Relaxed structures: C2/m CuAl(001) on Pm-3m KMgF3(100)

2 cells of CuAl(001) on 3 of KMgF3(100), with [010] along [010]; the film is strained by −0.7% and −2.8% in the plane and +1.3% along its normal. The learned potential PET-MAD placed the film on the substrate, for up to three pairs of terminations. DFT then relaxed up to 6 Å on each side of the interface, with the rest of the substrate held and the rest of the film rigid, and the same atoms of each slab alone.

The interface (30 Al, 30 Cu, 45 F, 15 K and 15 Mg atoms), relaxed in r2SCAN+rVV10:
135
Lattice="3.95 0 0 0 11.85 0 0 0 50.4" pbc="T T F"
K 3.949 -0.001 7.436
F 1.971 1.975 7.361
K 3.949 3.949 7.436
F 1.971 5.925 7.361
K 3.949 7.899 7.436
F 1.971 9.875 7.361
Mg 1.972 1.975 9.34
Mg 1.972 5.925 9.34
Mg 1.972 9.875 9.34
F 1.974 0 9.357
F 3.948 1.975 9.356
F 1.974 3.95 9.357
F 3.948 5.925 9.356
F 1.974 7.9 9.357
F 3.948 9.875 9.356
F 1.973 1.975 11.333
K 3.947 3.946 11.345
F 1.973 5.925 11.333
K 3.947 7.896 11.345
F 1.973 9.875 11.333
K 3.947 11.846 11.345
F 1.975 0 13.319
F 0 1.975 13.319
Mg 1.975 1.975 13.319
F 1.975 3.95 13.319
F 0 5.925 13.319
Mg 1.975 5.925 13.319
F 1.975 7.9 13.319
F 0 9.875 13.319
Mg 1.975 9.875 13.319
K 0 0 15.294
F 1.975 1.975 15.294
K 0 3.95 15.294
F 1.975 5.925 15.294
K 0 7.9 15.294
F 1.975 9.875 15.294
F 1.975 0 17.269
F 0 1.975 17.269
Mg 1.975 1.975 17.269
F 1.975 3.95 17.269
F 0 5.925 17.269
Mg 1.975 5.925 17.269
F 1.975 7.9 17.269
F 0 9.875 17.269
Mg 1.975 9.875 17.269
K 0 0 19.244
F 1.975 1.975 19.244
K 0 3.95 19.244
F 1.975 5.925 19.244
K 0 7.9 19.244
F 1.975 9.875 19.244
F 1.975 -0.001 21.188
F 0 1.977 21.246
Mg 1.975 1.954 21.244
F 0 5.913 21.225
Mg 1.975 5.93 21.23
F 1.975 7.905 21.214
F 0 9.873 21.21
Mg 1.975 9.882 21.212
F 1.975 3.938 21.257
K 0 3.922 23.148
K 0 0.003 23.234
F 1.975 5.996 23.211
K 0 7.91 23.192
F 1.975 9.946 23.176
F 1.975 1.819 23.262
F 1.976 3.984 24.794
F 0 9.888 24.933
F 1.976 7.826 25.1
Mg 1.975 9.767 25.134
Mg 1.975 5.883 25.208
F 0.001 1.977 25.277
Mg 1.976 2.106 25.263
F 0 5.887 25.541
F 1.974 0.022 25.613
Al 0.001 5.395 27.495
Al 1.976 11.457 27.482
Al 0.001 2.624 27.75
Cu 1.975 3.979 27.68
Cu 0.001 9.93 27.695
Al 1.976 8.589 27.9
Cu 1.976 6.159 28.686
Cu 0.001 0.235 28.773
Cu 1.976 1.789 28.826
Cu 0.001 7.702 28.886
Al 1.975 3.863 30.163
Al 0.001 9.768 30.171
Al 0 5.826 30.346
Al 1.975 11.768 30.351
Al 0.001 1.904 30.637
Al 1.976 7.786 30.659
Cu 0.001 3.981 31.852
Cu 1.975 5.591 31.946
Cu 1.976 9.906 31.861
Cu 0 11.53 31.908
Al 1.975 0.42 33.239
Cu 0.001 1.85 33.219
Al 1.976 3.282 33.198
Al 0 6.345 33.239
Cu 1.976 7.775 33.219
Al 0.001 9.207 33.198
Cu 0.001 4.05 34.499
Cu 1.976 9.975 34.499
Cu 1.975 5.646 34.592
Cu 3.949 11.571 34.592
Al 0 1.814 35.819
Al 1.975 7.739 35.819
Al 1.975 3.789 36.061
Al 0 9.714 36.061
Al 3.948 5.761 36.305
Al 1.973 11.686 36.305
Cu 1.976 1.93 37.528
Cu 0.001 7.855 37.528
Cu 0 3.527 37.623
Cu 1.975 9.452 37.623
Al 0.001 1.224 38.871
Al 1.975 4.288 38.924
Cu 3.949 5.72 38.883
Al 1.976 7.149 38.871
Al 0 10.213 38.924
Cu 1.974 11.645 38.883
Cu 1.975 1.956 40.169
Cu 3.949 3.568 40.194
Cu 0 7.881 40.169
Cu 1.974 9.493 40.194
Al 3.946 5.629 41.494
Al 1.971 11.554 41.494
Al 0 1.853 41.82
Al 1.975 7.778 41.82
Al 1.972 3.715 41.939
Al 3.947 9.64 41.939
Cu 1.975 1.501 43.129
Cu 1.973 5.803 43.061
Cu 3.949 7.426 43.129
Cu 3.948 11.728 43.061

The strained slab of C2/m CuAl(001) alone (30 Al and 30 Cu atoms), relaxed in r2SCAN+rVV10:
60
Lattice="3.95 0 0 0 11.85 0 0 0 28.8" pbc="T T F"
Al 0.003 5.378 6.634
Al 1.978 11.303 6.634
Cu 1.978 3.967 6.677
Cu 0.003 9.892 6.677
Al 0.003 2.579 6.779
Al 1.978 8.503 6.779
Cu 0.003 0.223 7.797
Cu 1.978 6.148 7.797
Cu 1.978 1.785 7.884
Cu 0.003 7.71 7.884
Al 1.979 3.873 9.164
Al 0.004 9.798 9.164
Al 0.004 5.856 9.403
Al 1.979 11.781 9.403
Al 0.004 1.901 9.667
Al 1.979 7.826 9.667
Cu 0.005 3.986 10.887
Cu 1.98 9.912 10.887
Cu 1.979 5.604 10.956
Cu 0.004 11.529 10.956
Cu 0.006 1.862 12.246
Al 1.98 3.294 12.225
Cu 1.981 7.787 12.246
Al 0.005 9.219 12.225
Al 1.98 0.432 12.266
Al 0.005 6.357 12.266
Cu 0.005 4.062 13.526
Cu 1.98 9.987 13.526
Cu 1.979 5.658 13.62
Cu 0.004 11.583 13.62
Al 0.005 1.826 14.846
Al 1.98 7.751 14.846
Al 1.98 3.802 15.088
Al 0.005 9.727 15.088
Al 0.003 5.773 15.332
Al 1.978 11.698 15.332
Cu 1.981 1.942 16.555
Cu 0.006 7.868 16.555
Cu 0.005 3.539 16.65
Cu 1.98 9.464 16.65
Al 0.005 1.236 17.898
Cu 0.004 5.732 17.91
Al 1.98 7.161 17.898
Cu 1.979 11.657 17.91
Al 1.98 4.3 17.951
Al 0.005 10.225 17.951
Cu 1.98 1.968 19.196
Cu 0.004 3.58 19.221
Cu 0.005 7.893 19.196
Cu 1.978 9.505 19.221
Al 0.001 5.641 20.521
Al 1.976 11.566 20.521
Al 0.004 1.865 20.847
Al 1.979 7.79 20.847
Al 1.977 3.727 20.966
Al 0.002 9.652 20.966
Cu 1.978 5.815 22.088
Cu 0.003 11.74 22.088
Cu 1.979 1.513 22.157
Cu 0.004 7.438 22.157

The interface (30 Al, 30 Cu, 45 F, 15 K and 15 Mg atoms), relaxed in r2SCAN+rVV10:
135
Lattice="3.95 0 0 0 11.85 0 0 0 50.4" pbc="T T F"
K 3.949 -0.001 7.536
F 1.971 1.975 7.461
K 3.949 3.949 7.536
F 1.971 5.925 7.461
K 3.949 7.899 7.536
F 1.971 9.875 7.461
Mg 1.972 1.975 9.44
Mg 1.972 5.925 9.44
Mg 1.972 9.875 9.44
F 1.974 0 9.456
F 3.948 1.975 9.455
F 1.974 3.95 9.456
F 3.948 5.925 9.455
F 1.974 7.9 9.456
F 3.948 9.875 9.455
F 1.973 1.975 11.433
K 3.947 3.946 11.444
F 1.973 5.925 11.433
K 3.947 7.896 11.444
F 1.973 9.875 11.433
K 3.947 11.846 11.444
F 1.975 0 13.419
F 0 1.975 13.419
Mg 1.975 1.975 13.419
F 1.975 3.95 13.419
F 0 5.925 13.419
Mg 1.975 5.925 13.419
F 1.975 7.9 13.419
F 0 9.875 13.419
Mg 1.975 9.875 13.419
K 0 0 15.394
F 1.975 1.975 15.394
K 0 3.95 15.394
F 1.975 5.925 15.394
K 0 7.9 15.394
F 1.975 9.875 15.394
F 1.975 0 17.369
F 0 1.975 17.369
Mg 1.975 1.975 17.369
F 1.975 3.95 17.369
F 0 5.925 17.369
Mg 1.975 5.925 17.369
F 1.975 7.9 17.369
F 0 9.875 17.369
Mg 1.975 9.875 17.369
K 0 0 19.344
F 1.975 1.975 19.344
K 0 3.95 19.344
F 1.975 5.925 19.344
K 0 7.9 19.344
F 1.975 9.875 19.344
F 1.975 0.004 21.336
F 0 1.975 21.328
Mg 1.975 1.985 21.323
F 1.975 3.954 21.319
F 0 5.928 21.329
Mg 1.975 5.925 21.33
F 1.975 7.899 21.329
F 0 9.878 21.328
Mg 1.975 9.872 21.322
K 0 0.01 23.295
F 1.975 2.02 23.305
K 0 3.976 23.342
F 1.975 5.91 23.317
K 0 7.877 23.331
F 1.975 9.859 23.303
F 1.975 0 25.178
F 0 5.926 25.235
Mg 1.975 1.923 25.266
F 0 1.977 25.267
Mg 1.975 5.939 25.31
F 1.975 7.934 25.262
F 0 9.905 25.34
Mg 1.975 9.931 25.257
F 1.975 3.939 25.369
Cu 0 2.136 27.5
Cu 1.975 3.764 27.53
Cu 1.975 8.036 27.479
Cu 0 9.672 27.521
Al 1.975 5.851 28.686
Al 0 11.772 28.679
Al 1.975 1.761 28.767
Al 0 7.692 28.779
Al 0 3.964 29.089
Al 1.975 9.886 29.053
Cu 1.975 0.068 30.408
Cu 0 1.707 30.432
Cu 0 5.999 30.414
Cu 1.975 7.638 30.432
Al 1.975 2.413 31.725
Cu 0 3.851 31.722
Al 1.975 5.298 31.669
Al 0 8.336 31.733
Cu 1.975 9.777 31.71
Al 0 11.225 31.678
Cu 1.976 0.124 32.995
Cu 0.001 6.049 32.995
Cu 0 1.72 33.088
Cu 1.975 7.645 33.088
Al 0 3.813 34.315
Al 1.975 9.738 34.315
Al 1.976 5.789 34.557
Al 0.001 11.714 34.557
Al 1.973 1.835 34.801
Al 3.948 7.76 34.801
Cu 1.976 3.93 36.024
Cu 0.001 9.855 36.024
Cu 0.001 5.526 36.119
Cu 1.976 11.451 36.119
Al 0 0.37 37.419
Cu 1.976 1.8 37.4
Al 0.001 3.231 37.379
Al 1.975 6.295 37.419
Cu 0.001 7.725 37.4
Al 1.976 9.156 37.379
Cu 1.976 3.988 38.683
Cu 3.949 5.586 38.737
Cu 0.001 9.913 38.683
Cu 1.974 11.511 38.737
Al 1.974 1.754 39.955
Al 3.949 7.679 39.955
Al 0.001 3.72 40.209
Al 1.976 9.645 40.209
Al 1.975 5.707 40.464
Al 3.949 11.632 40.464
Cu 3.949 1.884 41.73
Cu 1.974 7.809 41.73
Cu 1.975 3.437 41.804
Cu 0 9.361 41.804
Al 1.974 1.099 42.876
Al 3.948 7.024 42.876
Al 3.949 4.208 42.997
Cu 1.973 5.625 42.98
Al 1.974 10.133 42.997
Cu 3.948 11.55 42.98

The strained slab of C2/m CuAl(001) alone (30 Al and 30 Cu atoms), relaxed in r2SCAN+rVV10:
60
Lattice="3.95 0 0 0 11.85 0 0 0 28.8" pbc="T T F"
Cu 0.001 2.164 6.645
Cu 1.976 8.089 6.645
Cu 1.977 3.754 6.707
Cu 0.002 9.679 6.707
Al 1.977 5.867 7.821
Al 0.002 11.792 7.821
Al 1.976 1.752 7.907
Al 0.002 7.677 7.907
Al 0.002 3.979 8.238
Al 1.977 9.904 8.238
Cu 1.977 0.086 9.572
Cu 0.002 1.729 9.58
Cu 0.002 6.011 9.572
Cu 1.977 7.654 9.58
Al 1.977 5.31 10.824
Al 0.002 11.235 10.824
Al 1.977 2.42 10.882
Cu 0.002 3.863 10.887
Al 0.002 8.345 10.882
Cu 1.977 9.788 10.887
Cu 1.978 0.128 12.152
Cu 0.002 1.724 12.246
Cu 0.003 6.053 12.152
Cu 1.977 7.649 12.246
Al 0.002 3.817 13.473
Al 1.977 9.742 13.473
Al 1.978 5.793 13.715
Al 0.003 11.718 13.715
Al 1.975 1.839 13.958
Al 0 7.764 13.958
Cu 1.978 3.934 15.181
Cu 0.003 9.859 15.181
Cu 0.003 5.53 15.277
Cu 1.978 11.455 15.277
Al 0.003 3.235 16.537
Al 1.978 9.16 16.537
Al 0.002 0.374 16.577
Cu 1.978 1.804 16.557
Al 1.977 6.299 16.577
Cu 0.003 7.729 16.557
Cu 1.978 3.992 17.841
Cu 0.003 9.917 17.841
Cu 0.001 5.59 17.895
Cu 1.976 11.515 17.895
Al 1.976 1.758 19.113
Al 0.001 7.683 19.113
Al 0.003 3.724 19.367
Al 1.978 9.649 19.367
Al 1.976 5.711 19.621
Al 0.001 11.636 19.621
Cu 0.001 1.888 20.888
Cu 1.976 7.813 20.888
Cu 1.977 3.441 20.961
Cu 0.002 9.366 20.961
Al 1.975 1.103 22.034
Al 0 7.028 22.034
Cu 1.975 5.629 22.138
Cu 0 11.554 22.138
Al 0.001 4.212 22.154
Al 1.976 10.137 22.154

The interface (30 Al, 30 Cu, 45 F, 15 K and 15 Mg atoms), relaxed in r2SCAN+rVV10:
135
Lattice="3.95 0 0 0 11.85 0 0 0 50.4" pbc="T T F"
K 3.949 -0.001 7.53
F 1.971 1.975 7.455
K 3.949 3.949 7.53
F 1.971 5.925 7.455
K 3.949 7.899 7.53
F 1.971 9.875 7.455
Mg 1.972 1.975 9.434
F 3.948 1.975 9.449
Mg 1.972 5.925 9.434
F 3.948 5.925 9.449
Mg 1.972 9.875 9.434
F 3.948 9.875 9.449
F 1.974 0 9.451
F 1.974 3.95 9.451
F 1.974 7.9 9.451
F 1.973 1.975 11.427
K 3.947 3.946 11.438
F 1.973 5.925 11.427
K 3.947 7.896 11.438
F 1.973 9.875 11.427
K 3.947 11.846 11.438
F 1.975 0 13.413
F 0 1.975 13.413
Mg 1.975 1.975 13.413
F 1.975 3.95 13.413
F 0 5.925 13.413
Mg 1.975 5.925 13.413
F 1.975 7.9 13.413
F 0 9.875 13.413
Mg 1.975 9.875 13.413
K 0 0 15.388
F 1.975 1.975 15.388
K 0 3.95 15.388
F 1.975 5.925 15.388
K 0 7.9 15.388
F 1.975 9.875 15.388
F 1.975 0 17.363
F 0 1.975 17.363
Mg 1.975 1.975 17.363
F 1.975 3.95 17.363
F 0 5.925 17.363
Mg 1.975 5.925 17.363
F 1.975 7.9 17.363
F 0 9.875 17.363
Mg 1.975 9.875 17.363
K 0 0 19.338
F 1.975 1.975 19.338
K 0 3.95 19.338
F 1.975 5.925 19.338
K 0 7.9 19.338
F 1.975 9.875 19.338
F 1.975 0.005 21.317
F 0 1.976 21.326
Mg 1.975 1.977 21.322
F 1.975 3.948 21.317
F 0 5.926 21.319
Mg 1.975 5.92 21.316
F 1.975 7.901 21.327
F 0 9.876 21.318
Mg 1.975 9.881 21.313
K 0.001 0.025 23.325
F 1.975 1.981 23.31
K 0.001 3.933 23.333
F 1.975 5.897 23.295
K 0 7.899 23.291
F 1.975 9.904 23.289
F 1.975 7.91 25.191
Mg 1.975 9.838 25.24
F 0 1.978 25.268
Mg 1.975 1.968 25.294
F 1.975 3.955 25.309
F 0 5.952 25.266
Mg 1.975 5.98 25.253
F 0 9.852 25.285
F 1.975 11.842 25.282
Cu 1.975 4.213 27.492
Cu 3.949 5.655 27.525
Cu 0 10.136 27.485
Cu 1.975 11.568 27.541
Al 3.95 3.379 28.627
Al 1.975 9.296 28.632
Al 3.95 0.537 28.671
Cu 1.975 1.966 28.741
Al 1.975 6.463 28.666
Cu 3.95 7.89 28.801
Cu 1.974 4.126 30.032
Cu 3.95 10.06 30.029
Cu 3.95 5.761 30.097
Cu 1.974 11.694 30.103
Al 1.975 1.905 31.315
Al 0 7.822 31.339
Al 3.949 3.862 31.519
Al 1.974 9.787 31.513
Al 1.975 5.886 31.764
Al 3.95 11.815 31.768
Cu 0 2.031 33.01
Cu 1.975 7.956 33.01
Cu 1.974 3.628 33.106
Cu 3.949 9.553 33.106
Al 1.975 1.333 34.366
Al 3.949 4.396 34.406
Cu 1.975 5.826 34.386
Al 3.949 7.258 34.366
Al 1.974 10.321 34.406
Cu 0 11.751 34.386
Cu 3.949 2.101 35.666
Cu 1.974 8.026 35.666
Cu 1.973 3.697 35.76
Cu 3.948 9.622 35.76
Al 1.974 5.79 36.987
Al 3.949 11.715 36.987
Al 1.974 1.841 37.228
Al 3.949 7.766 37.228
Al 3.947 3.812 37.472
Al 1.972 9.737 37.472
Cu 3.948 1.58 38.748
Cu 3.949 5.902 38.691
Cu 1.973 7.505 38.748
Cu 1.974 11.827 38.691
Cu 3.947 3.757 40.01
Cu 1.972 9.682 40.01
Al 1.974 2.318 40.086
Al 1.974 5.203 40.053
Al 3.949 8.243 40.086
Al 3.949 11.128 40.053
Cu 1.974 0.007 41.36
Cu 3.949 1.604 41.405
Cu 3.949 5.932 41.36
Cu 1.974 7.529 41.405
Al 3.944 3.775 42.58
Al 1.969 9.699 42.58
Al 1.971 1.858 43.04
Al 1.973 5.655 43.038
Al 3.946 7.783 43.04
Al 3.948 11.58 43.038

The strained slab of C2/m CuAl(001) alone (30 Al and 30 Cu atoms), relaxed in r2SCAN+rVV10:
60
Lattice="3.95 0 0 0 11.85 0 0 0 28.8" pbc="T T F"
Cu 1.975 4.266 6.587
Cu 0 5.65 6.617
Cu 0 10.191 6.587
Cu 1.975 11.575 6.617
Al 0 0.548 7.749
Al 0 3.405 7.709
Al 1.975 6.473 7.749
Al 1.975 9.33 7.709
Cu 1.975 1.983 7.912
Cu 0 7.908 7.912
Cu 1.975 4.142 9.158
Cu 0 5.769 9.218
Cu 0 10.067 9.158
Cu 1.975 11.694 9.218
Al 1.975 1.902 10.453
Al 0 7.827 10.453
Al 0 3.853 10.62
Al 1.975 9.778 10.62
Al 1.975 5.896 10.883
Al 0 11.821 10.883
Cu 0.001 2.033 12.131
Cu 1.976 7.958 12.131
Cu 1.975 3.629 12.226
Cu 0 9.555 12.226
Al 1.976 1.335 13.487
Al 0 4.398 13.527
Cu 1.976 5.828 13.507
Al 0.001 7.26 13.487
Al 1.975 10.323 13.527
Cu 0.001 11.753 13.507
Cu 0 2.103 14.787
Cu 1.975 8.028 14.787
Cu 1.974 3.699 14.881
Cu 3.949 9.624 14.881
Al 1.975 5.792 16.108
Al 0 11.717 16.108
Al 1.975 1.842 16.349
Al 0 7.767 16.349
Al 3.948 3.814 16.593
Al 1.973 9.739 16.593
Cu 0 5.904 17.811
Cu 1.975 11.829 17.811
Cu 3.949 1.582 17.869
Cu 1.974 7.507 17.869
Cu 3.948 3.759 19.131
Cu 1.973 9.684 19.131
Al 1.975 2.32 19.206
Al 1.975 5.205 19.174
Al 0 8.245 19.206
Al 3.95 11.13 19.174
Cu 1.975 0.009 20.481
Cu 3.95 1.606 20.526
Cu 0 5.934 20.481
Cu 1.975 7.531 20.526
Al 3.945 3.776 21.701
Al 1.97 9.701 21.701
Al 1.972 1.86 22.16
Al 1.974 5.657 22.159
Al 3.947 7.785 22.16
Al 3.949 11.582 22.159
